Relaxed point defects in PtMgCdO4 (Cc)

Each is one defect in a periodic cell, named by the atoms that it adds and removes. Nearby atoms may have rearranged, and its site needn't be the most stable one. Unless it was free, the lattice is the bulk crystal's, which may come from another functional.

Pt in place of one O atom (Cd12Mg12O47Pt13, charge -1, atomic moments summing to 0.9 μB), loosely relaxed in r2SCAN:
84
Lattice="0 8.8409 0 8.8485 0 -0.017 -4.2506 0 -13.1058" pbc="T T T"
Pt -3.231 2.17 -13.096
O 3.186 2.444 -12.98
O -3.513 4.169 -12.954
O -0.706 6.864 -13.049
O 1.133 8.739 -12.986
Cd 0.878 2.845 -12.446
Cd 4.672 7.837 -11.924
Pt -0.998 4.19 -11.361
O -3.517 2.282 -11.085
O 3.42 4.234 -11.137
O 1.097 6.817 -11.131
O -0.811 8.718 -11.142
Mg 3.388 2.093 -10.893
Mg -3.457 4.358 -10.86
Mg -0.95 6.714 -10.922
Mg 1.3 8.794 -10.858
O 3.298 0.077 -10.812
O -3.015 6.401 -10.754
O 1.392 1.938 -10.611
Cd -1.986 1.273 -10.022
Cd 2.228 5.499 -9.913
O 5.795 4.59 -8.867
O -1.15 6.457 -8.871
O 1.412 0.154 -8.764
O 3.263 2.042 -8.798
Mg -0.999 4.414 -8.758
Pt 5.678 6.617 -8.787
Mg 3.473 8.835 -8.841
Pt 1.25 2.169 -8.672
O 1.09 4.218 -8.551
O 3.627 6.733 -8.622
O 5.592 8.673 -8.645
O -0.792 2.325 -8.513
Cd 4.49 3.371 -7.685
Cd 0.045 7.784 -7.694
O -0.817 4.265 -6.651
O 5.484 6.83 -6.714
O 3.647 8.672 -6.734
Pt 5.662 0.032 -6.591
O 1.041 2.418 -6.605
Pt 3.429 6.655 -6.578
O 5.833 2.046 -6.483
Pt -0.999 2.241 -6.492
Pt 1.207 4.458 -6.53
O 1.408 6.472 -6.485
O -1.176 0.22 -6.408
O 3.218 4.641 -6.44
Cd 2.355 1.003 -5.348
Cd 6.758 5.495 -5.326
O 5.782 0.222 -4.589
O 3.261 6.547 -4.576
O -1.176 2.13 -4.481
O 1.332 4.647 -4.544
Mg 5.597 2.304 -4.37
Mg 3.396 4.472 -4.358
Mg -0.962 0.052 -4.335
O 3.521 2.416 -4.282
O 5.4 4.312 -4.327
Mg 1.214 6.686 -4.306
O 1.037 8.682 -4.265
O -0.855 6.817 -4.206
Cd 4.523 7.811 -3.408
Cd 0.135 3.384 -3.301
Pt 3.361 2.239 -2.262
O 5.373 2.416 -2.333
O 3.457 4.261 -2.337
Mg 5.515 4.484 -2.342
O 8.014 8.646 -2.324
Mg 1.189 8.802 -2.258
Pt 7.84 6.647 -2.225
O 1.018 6.703 -2.237
O 3.265 0.188 -2.096
O 7.623 4.619 -2.088
O 5.777 6.604 -2.081
O 1.326 2.069 -2.037
Cd 6.626 0.997 -1.334
Cd 2.236 5.35 -0.924
O 3.305 2.022 -0.257
O 5.651 4.736 -0.29
O 1.35 0.149 -0.171
O 7.62 6.5 -0.176
Pt 3.36 0.024 -0.054
Pt 7.63 4.434 -0.049
Pt 5.549 6.71 -0.036

Pt in place of one Mg atom (Cd12Mg11O48Pt13, charge +2), loosely relaxed in r2SCAN:
84
Lattice="0 8.8409 0 8.8485 0 -0.017 -4.2506 0 -13.1058" pbc="T T T"
O 3.685 2.363 -13.042
O -3.338 4.191 -12.985
O -0.734 6.785 -13.045
O 1.112 8.632 -12.965
Cd 0.154 3.386 -11.974
Cd 4.608 7.77 -11.964
O -3.312 2.274 -11.103
O 3.607 4.212 -11.142
O 1.133 6.777 -11.096
O -0.772 8.632 -11.117
Mg 3.513 2.187 -10.903
Mg -3.136 4.37 -10.898
Mg -0.988 6.528 -10.916
Pt 1.261 8.802 -10.928
O 3.262 0.137 -10.83
O 1.392 1.989 -10.77
O -1.114 4.546 -10.835
O -3.038 6.471 -10.763
Cd -2.032 1.082 -9.876
Cd 2.446 5.459 -9.875
O 1.379 0.17 -8.916
O 3.262 2.067 -8.861
O 5.795 4.611 -8.875
O -1.167 6.489 -8.873
Mg 3.476 0.028 -8.788
Pt 1.247 2.217 -8.754
Mg -1.007 4.434 -8.826
Pt 5.667 6.625 -8.781
O -0.792 2.342 -8.602
O 1.106 4.232 -8.629
O 3.62 6.784 -8.611
O 5.534 8.669 -8.639
Cd 4.507 3.385 -7.697
Cd 0.04 7.756 -7.671
O 1.056 2.41 -6.718
O -0.807 4.258 -6.714
O 5.468 6.829 -6.717
O 3.613 8.687 -6.709
Pt 5.641 0.035 -6.587
Pt -1.001 2.236 -6.556
Pt 1.213 4.461 -6.579
Pt 3.42 6.66 -6.563
O 5.834 2.046 -6.505
O 3.223 4.644 -6.458
O 1.401 6.472 -6.496
O -1.194 0.216 -6.45
Cd 6.747 5.443 -5.358
Cd 2.329 1.028 -5.321
O 5.758 0.212 -4.595
O -1.179 2.118 -4.555
O 1.334 4.634 -4.593
O 3.241 6.541 -4.563
Mg -1.011 0.041 -4.352
Mg 5.601 2.282 -4.373
Mg 3.415 4.467 -4.36
Mg 1.173 6.696 -4.358
O 5.41 4.279 -4.3
O 0.983 8.694 -4.293
O 3.518 2.39 -4.2
O -0.911 6.802 -4.195
Cd 0.108 3.374 -3.386
Cd 4.529 7.788 -3.402
O 5.362 2.355 -2.299
O 3.501 4.222 -2.294
Mg 5.553 4.4 -2.319
O 0.941 6.773 -2.293
O 7.926 8.638 -2.301
Mg 1.122 8.825 -2.306
Pt 3.355 2.217 -2.219
Pt 7.785 6.63 -2.23
O 3.225 0.162 -2.052
O 7.655 4.584 -2.073
O 1.308 2.084 -2.044
O 5.731 6.498 -2.042
Cd 6.647 1.077 -1.233
Cd 2.169 5.442 -1.189
O 1.312 0.151 -0.16
O 5.733 4.582 -0.176
O 7.583 6.422 -0.154
O 3.153 2 -0.145
Pt 1.107 2.178 -0.01
Pt 7.754 4.377 -0.039
Pt 5.539 6.585 -0.033
Pt 3.314 8.8 -0.041

Pt in place of one Mg atom (Cd12Mg11O48Pt13, charge +1, atomic moments summing to 0.9 μB), loosely relaxed in r2SCAN:
84
Lattice="0 8.8409 0 8.8485 0 -0.017 -4.2506 0 -13.1058" pbc="T T T"
O 3.666 2.346 -13.03
O -3.32 4.208 -12.98
O -0.743 6.785 -13.047
O 1.111 8.644 -12.949
Cd 0.156 3.376 -11.992
Cd 4.599 7.765 -11.986
O -3.313 2.281 -11.099
O 3.618 4.209 -11.139
O 1.136 6.775 -11.105
O -0.771 8.634 -11.119
Mg 3.511 2.182 -10.911
Mg -3.125 4.374 -10.906
Mg -0.981 6.528 -10.936
Pt 1.263 8.805 -10.92
O 3.27 0.132 -10.816
O 1.393 1.994 -10.759
O -1.102 4.542 -10.827
O -3.036 6.477 -10.759
Cd -2.024 1.084 -9.893
Cd 2.44 5.463 -9.898
O 1.388 0.173 -8.883
O 3.268 2.068 -8.857
O 5.802 4.613 -8.872
O -1.162 6.493 -8.876
Mg 3.477 0.027 -8.79
Mg -0.995 4.436 -8.831
Pt 5.671 6.625 -8.783
Pt 1.251 2.217 -8.746
O -0.791 2.342 -8.596
O 1.113 4.241 -8.622
O 3.623 6.779 -8.612
O 5.54 8.672 -8.64
Cd 4.504 3.394 -7.702
Cd 0.04 7.764 -7.674
O 1.05 2.416 -6.698
O -0.807 4.266 -6.713
O 5.472 6.831 -6.714
O 3.613 8.69 -6.712
Pt 5.639 0.036 -6.587
Pt -1.004 2.245 -6.552
Pt 1.214 4.465 -6.574
Pt 3.425 6.666 -6.561
O 5.828 2.049 -6.507
O 3.225 4.65 -6.451
O 1.405 6.482 -6.494
O -1.197 0.222 -6.445
Cd 6.743 5.445 -5.352
Cd 2.323 1.028 -5.322
O 5.749 0.208 -4.597
O -1.186 2.122 -4.553
O 1.332 4.643 -4.587
O 3.245 6.55 -4.562
Mg 5.592 2.278 -4.374
Mg 3.415 4.471 -4.353
Mg 1.174 6.705 -4.354
Mg -1.02 0.042 -4.345
O 5.41 4.276 -4.301
O 0.977 8.703 -4.288
O 3.512 2.394 -4.219
O -0.91 6.806 -4.213
Cd 0.111 3.372 -3.381
Cd 4.533 7.787 -3.371
O 5.359 2.333 -2.324
O 3.499 4.225 -2.302
Mg 5.555 4.379 -2.306
O 0.946 6.772 -2.302
O 7.906 8.635 -2.311
Mg 1.105 8.827 -2.29
Pt 3.348 2.218 -2.229
Pt 7.789 6.621 -2.239
O 3.208 0.164 -2.058
O 7.661 4.572 -2.077
O 1.301 2.088 -2.046
O 5.736 6.473 -2.049
Cd 6.625 1.064 -1.198
Cd 2.183 5.457 -1.171
O 1.269 0.164 -0.164
O 3.148 2.027 -0.164
O 5.755 4.513 -0.182
O 7.617 6.405 -0.173
Pt 1.098 2.187 -0.012
Pt 7.767 4.363 -0.041
Pt 5.544 6.56 -0.038
Pt 3.299 8.809 -0.042

Pt in place of one Cd atom (Cd11Mg12O48Pt13, charge +2), loosely relaxed in r2SCAN:
84
Lattice="0 8.8409 0 8.8485 0 -0.017 -4.2506 0 -13.1058" pbc="T T T"
Pt 3.529 4.36 -13.111
Pt 1.267 6.556 -13.098
O 3.711 2.356 -13.042
O -3.315 4.193 -13.019
O -0.754 6.754 -13.024
O 1.09 8.551 -13.043
Cd 4.592 7.818 -11.905
Pt 0.411 3.781 -11.562
O -0.784 8.675 -11.155
O -3.26 2.309 -11.117
O 3.645 4.196 -11.123
O 1.071 6.707 -11.093
O 3.229 0.195 -10.884
Mg 3.562 2.149 -10.931
O 1.317 2.217 -10.856
Mg -3.189 4.358 -10.913
O -1.136 4.521 -10.858
Mg -0.976 6.683 -10.892
Mg 1.263 8.783 -10.949
O -3.005 6.432 -10.782
Cd -2.005 1.066 -9.91
Cd 2.412 5.473 -9.921
Mg 3.403 0.036 -8.865
O 1.341 0.25 -8.926
O 3.241 2.108 -8.901
O 5.824 4.61 -8.896
O -1.166 6.502 -8.871
Pt 1.227 2.268 -8.812
Pt 5.667 6.625 -8.805
Mg -1.007 4.486 -8.699
O 5.516 8.662 -8.666
O -0.812 2.396 -8.622
O 1.088 4.298 -8.597
O 3.622 6.766 -8.635
Cd 4.504 3.379 -7.721
Cd 0.103 7.817 -7.722
O 1.054 2.39 -6.756
O 3.605 8.677 -6.75
O -0.811 4.255 -6.659
O 5.461 6.824 -6.745
Pt 5.63 0.027 -6.617
Pt -1.004 2.225 -6.567
Pt 1.212 4.455 -6.56
Pt 3.412 6.652 -6.583
O -1.204 0.207 -6.473
O 5.827 2.041 -6.517
O 3.224 4.631 -6.463
O 1.392 6.463 -6.485
Cd 2.317 0.996 -5.356
Cd 6.714 5.464 -5.343
O 5.753 0.178 -4.621
O -1.174 2.093 -4.571
O 1.345 4.609 -4.568
O 3.255 6.531 -4.576
Mg -1.022 0.022 -4.355
Mg 5.603 2.234 -4.384
Mg 3.412 4.447 -4.364
O 5.408 4.236 -4.311
Mg 1.184 6.677 -4.347
O 0.975 8.681 -4.285
O 3.515 2.348 -4.206
O -0.911 6.778 -4.169
Cd 0.093 3.354 -3.374
Cd 4.553 7.76 -3.376
O 5.386 2.316 -2.316
O 3.53 4.198 -2.292
Mg 5.564 4.352 -2.327
O 0.936 6.764 -2.284
O 7.91 8.622 -2.299
Mg 1.117 8.814 -2.292
Pt 3.383 2.199 -2.221
Pt 7.78 6.615 -2.203
O 3.232 0.151 -2.078
O 1.333 2.076 -2.052
O 7.645 4.563 -2.043
O 5.731 6.435 -2.023
Cd 6.625 1.035 -1.158
Cd 2.201 5.442 -1.208
O 3.168 1.981 -0.179
O 1.319 0.154 -0.144
O 7.571 6.407 -0.119
Pt 1.145 2.169 -0.018
O 5.759 4.467 -0.034
Pt 3.328 8.795 -0.045

Pt in place of one Cd atom (Cd11Mg12O48Pt13, charge +1, atomic moments summing to 0.9 μB), loosely relaxed in r2SCAN:
84
Lattice="0 8.8409 0 8.8485 0 -0.017 -4.2506 0 -13.1058" pbc="T T T"
Pt 3.539 4.359 -13.114
Pt 1.272 6.556 -13.09
O 3.707 2.357 -13.042
O -3.305 4.194 -13.011
O -0.749 6.739 -13.014
O 1.09 8.552 -13.045
Cd 4.597 7.82 -11.907
Pt 0.437 3.79 -11.567
O -3.271 2.305 -11.112
O 3.658 4.202 -11.122
O 1.087 6.726 -11.083
O -0.784 8.67 -11.15
Mg 1.26 8.787 -10.953
O 3.232 0.194 -10.883
O 1.33 2.213 -10.857
Mg 3.556 2.154 -10.935
Mg -3.175 4.357 -10.909
Mg -0.968 6.672 -10.886
O -1.13 4.51 -10.84
O -3.008 6.434 -10.78
Cd -2.004 1.066 -9.918
Cd 2.411 5.47 -9.929
Mg 3.402 0.039 -8.866
O 1.342 0.252 -8.925
O 3.242 2.109 -8.901
O 5.821 4.608 -8.885
O -1.166 6.504 -8.86
Pt 1.228 2.272 -8.809
Pt 5.66 6.627 -8.8
Mg -1.009 4.486 -8.713
O 5.511 8.672 -8.665
O -0.815 2.397 -8.622
O 1.086 4.301 -8.596
O 3.614 6.771 -8.634
Cd 4.5 3.383 -7.72
Cd 0.103 7.821 -7.721
O 1.05 2.392 -6.752
O -0.809 4.258 -6.666
O 5.457 6.829 -6.741
O 3.601 8.682 -6.748
Pt 5.626 0.03 -6.615
Pt -1.007 2.229 -6.569
Pt 1.215 4.452 -6.562
Pt 3.411 6.658 -6.581
O -1.207 0.209 -6.472
O 5.824 2.044 -6.516
O 3.225 4.637 -6.462
O 1.39 6.464 -6.485
Cd 2.321 1.008 -5.337
Cd 6.72 5.466 -5.343
O 5.755 0.18 -4.618
O -1.176 2.094 -4.569
O 1.343 4.614 -4.567
O 3.253 6.532 -4.575
Mg -1.019 0.02 -4.353
Mg 5.596 2.246 -4.382
Mg 3.419 4.441 -4.362
O 5.417 4.25 -4.314
Mg 1.177 6.682 -4.346
O 0.975 8.679 -4.296
O 3.523 2.364 -4.224
O -0.912 6.78 -4.175
Cd 0.097 3.352 -3.372
Cd 4.554 7.76 -3.373
O 5.383 2.311 -2.324
O 3.521 4.197 -2.306
Mg 5.555 4.346 -2.328
O 0.937 6.76 -2.286
O 7.91 8.622 -2.3
Mg 1.115 8.809 -2.297
Pt 3.368 2.183 -2.222
Pt 7.776 6.609 -2.205
O 3.219 0.13 -2.084
O 1.318 2.06 -2.055
O 7.641 4.557 -2.045
O 5.725 6.429 -2.02
Cd 6.62 1.038 -1.163
Cd 2.206 5.436 -1.208
O 1.311 0.147 -0.156
O 3.168 1.968 -0.169
O 7.576 6.407 -0.121
Pt 1.146 2.166 -0.021
O 5.767 4.468 -0.043
Pt 3.323 8.785 -0.05
